Relaxed surfaces of Tl2PbCr2O8 (R-3m)

Miller indices refer to the conventional cell with roughly a = 5.7 Å, c = 21.4 Å. A slab's termination, or an adsorbate's site, needn't be the most stable one. Unless it was free, the lattice is the bulk crystal's, which may come from another functional.

A (0001) slab (4 Cr, 16 O, 2 Pb and 4 Tl atoms), relaxed in r2SCAN+rVV10 with the first 10 atoms held:
26
Lattice="5.6904 0 0 -2.8452 4.928 0 0 0 27.3534" pbc="T T F"
Cr 0 0 11.458
O 0 1.56 12
O -1.494 4.148 12
O 1.494 4.148 12
Tl 2.845 1.643 12.968
Tl 0 3.285 14.386
O 1.351 0.78 15.354
O 4.34 0.78 15.354
O 2.845 3.368 15.354
Cr 0 0 15.896
Tl 0 0 7.342
O 2.845 0.083 8.208
O 1.495 2.422 8.208
O 4.196 2.422 8.208
Cr 2.845 1.643 8.75
O 0 0 9.818
Pb 0 3.285 10.031
O 2.845 1.643 10.371
O 0 3.285 16.982
Pb 2.845 1.643 17.323
O 0 0 17.535
Cr 0 3.285 18.603
O -1.35 2.506 19.145
O 1.35 2.506 19.145
O 0 4.845 19.145
Tl 0 0 20.011

A (01-18) slab (10 Cr, 40 O, 5 Pb and 10 Tl atoms), relaxed in r2SCAN+rVV10 with the first 23 atoms held:
65
Lattice="5.6904 0 0 0 14.9729 0 0 0 26.3945" pbc="T T F"
Cr 2.845 6.092 11.25
O 2.845 2.675 11.847
Tl 0 8.258 11.788
O 1.351 12.969 11.934
O 4.34 12.969 11.934
O 1.494 5.668 12.099
O 4.196 5.668 12.099
O 0 0.989 12.186
Tl 2.845 10.379 12.245
Cr 0 12.545 12.783
O 0 10.916 13.055
Pb 2.845 14.642 13.197
O 0 3.396 13.34
Cr 0 1.767 13.611
Tl 2.845 3.933 14.149
O 0 13.323 14.209
O 1.494 8.644 14.295
O 4.196 8.644 14.295
O 1.351 1.343 14.461
O 4.34 1.343 14.461
O 2.845 11.636 14.547
Tl 0 6.054 14.607
Cr 2.845 8.219 15.145
O 1.369 6.71 7.254
O 4.321 6.71 7.254
Tl 2.845 4.491 7.42
O 0 9.857 7.493
Cr 0 6.395 8.09
O 0 4.773 8.49
Pb 2.845 8.476 8.693
O 0 12.199 8.755
Cr 0 10.578 8.913
O 0 7.309 9.447
O 1.488 2.317 9.582
O 4.202 2.317 9.582
Tl 2.845 12.553 9.592
O 2.845 5.279 9.843
O 1.389 10.121 9.751
O 4.301 10.121 9.751
Tl 0 14.915 9.847
Cr 2.845 1.906 10.422
O 2.845 0.267 10.689
Pb 0 3.94 10.687
O 2.845 7.738 10.934
O 2.845 6.574 15.46
Pb 0 10.371 15.708
O 2.845 14.045 15.706
Cr 2.845 12.406 15.972
Tl 0 14.37 16.547
O 1.389 4.191 16.644
O 4.301 4.191 16.644
O 2.845 9.033 16.551
Tl 2.845 1.759 16.803
O 1.488 11.995 16.813
O 4.202 11.995 16.813
O 0 7.003 16.948
Cr 0 3.734 17.481
O 0 2.112 17.639
Pb 2.845 5.836 17.702
O 0 9.539 17.905
Cr 0 7.917 18.305
O 0 4.455 18.901
Tl 2.845 9.821 18.975
O 1.369 7.602 19.141
O 4.321 7.602 19.141

A (01-18) slab (10 Cr, 40 O, 5 Pb and 10 Tl atoms), relaxed in r2SCAN+rVV10 with the first 45 atoms held:
65
Lattice="5.6904 0 0 0 14.9729 0 0 0 30.4949" pbc="T T F"
O 0 0.678 11.536
O 1.494 10.972 11.622
O 4.196 10.972 11.622
O 1.351 3.67 11.788
O 4.34 3.67 11.788
Tl 0 8.382 11.934
O 2.845 13.964 11.874
Cr 2.845 10.547 12.472
O 2.845 8.919 12.743
Pb 0 12.645 12.886
O 2.845 1.399 13.028
Cr 2.845 14.743 13.3
Tl 0 1.935 13.838
O 2.845 11.326 13.897
O 1.351 6.647 13.984
O 4.34 6.647 13.984
O 1.494 14.318 14.149
O 4.196 14.318 14.149
O 0 9.639 14.236
Tl 2.845 4.057 14.295
Cr 0 6.222 14.833
O 0 4.593 15.105
Pb 2.845 8.32 15.247
O 0 12.046 15.39
Cr 0 10.418 15.662
Tl 2.845 12.583 16.2
O 1.494 2.322 16.346
O 4.196 2.322 16.346
O 0 7.001 16.259
O 1.351 9.993 16.511
O 4.34 9.993 16.511
O 2.845 5.314 16.598
Tl 0 14.704 16.657
Cr 2.845 1.897 17.195
O 2.845 0.268 17.467
Pb 0 3.995 17.609
O 2.845 7.721 17.752
Cr 2.845 6.092 18.023
O 2.845 2.675 18.621
Tl 0 8.258 18.561
O 1.351 12.969 18.707
O 4.34 12.969 18.707
O 1.494 5.668 18.873
O 4.196 5.668 18.873
O 0 0.989 18.959
Tl 0 1.817 7.61
O 1.329 0.379 9.226
O 4.361 0.379 9.226
O 0 3.381 9.474
Tl 2.845 12.584 9.756
Cr 0 14.888 10.096
O 0 13.265 10.35
O 0 5.734 10.735
Pb 2.845 2.169 10.84
Cr 0 4.157 10.927
Cr 0 12.483 19.568
Pb 2.845 14.47 19.655
O 0 10.906 19.76
O 0 3.374 20.145
Cr 0 1.752 20.399
Tl 2.845 4.055 20.738
O 0 13.258 21.021
O 1.329 1.288 21.269
O 4.361 1.288 21.269
Tl 0 14.823 22.885

A (0001) slab (6 Cr, 24 O, 3 Pb and 6 Tl atoms), relaxed in r2SCAN+rVV10 with the first 15 atoms held:
39
Lattice="5.6904 0 0 -2.8452 4.928 0 0 0 34.5293" pbc="T T F"
Tl 2.845 1.643 12.968
Tl 0 3.285 14.386
O 1.351 0.78 15.354
O 4.34 0.78 15.354
O 2.845 3.368 15.354
Cr 0 0 15.896
O 0 3.285 17.009
Pb 2.845 1.643 17.265
O 0 0 17.52
Cr 0 3.285 18.633
O -1.351 2.505 19.176
O 1.351 2.505 19.176
O 0 4.845 19.176
Tl 0 0 20.143
Tl 2.845 1.643 21.562
Tl 0 0 7.338
O 2.845 0.083 8.206
O 1.495 2.422 8.206
O 4.196 2.422 8.206
Cr 2.845 1.643 8.748
O 0 0 9.807
Pb 0 3.285 10.021
O 2.845 1.643 10.368
Cr 0 0 11.449
O 0 1.552 11.994
O -1.501 4.152 11.994
O 1.501 4.152 11.994
O 0 1.733 22.535
O -1.344 4.061 22.535
O 1.344 4.061 22.535
Cr 0 3.285 23.08
O 2.845 1.643 24.161
Pb 0 0 24.508
O 0 3.285 24.722
Cr 2.845 1.643 25.781
O 1.495 0.863 26.324
O 4.196 0.863 26.324
O 2.845 3.202 26.324
Tl 0 3.285 27.192
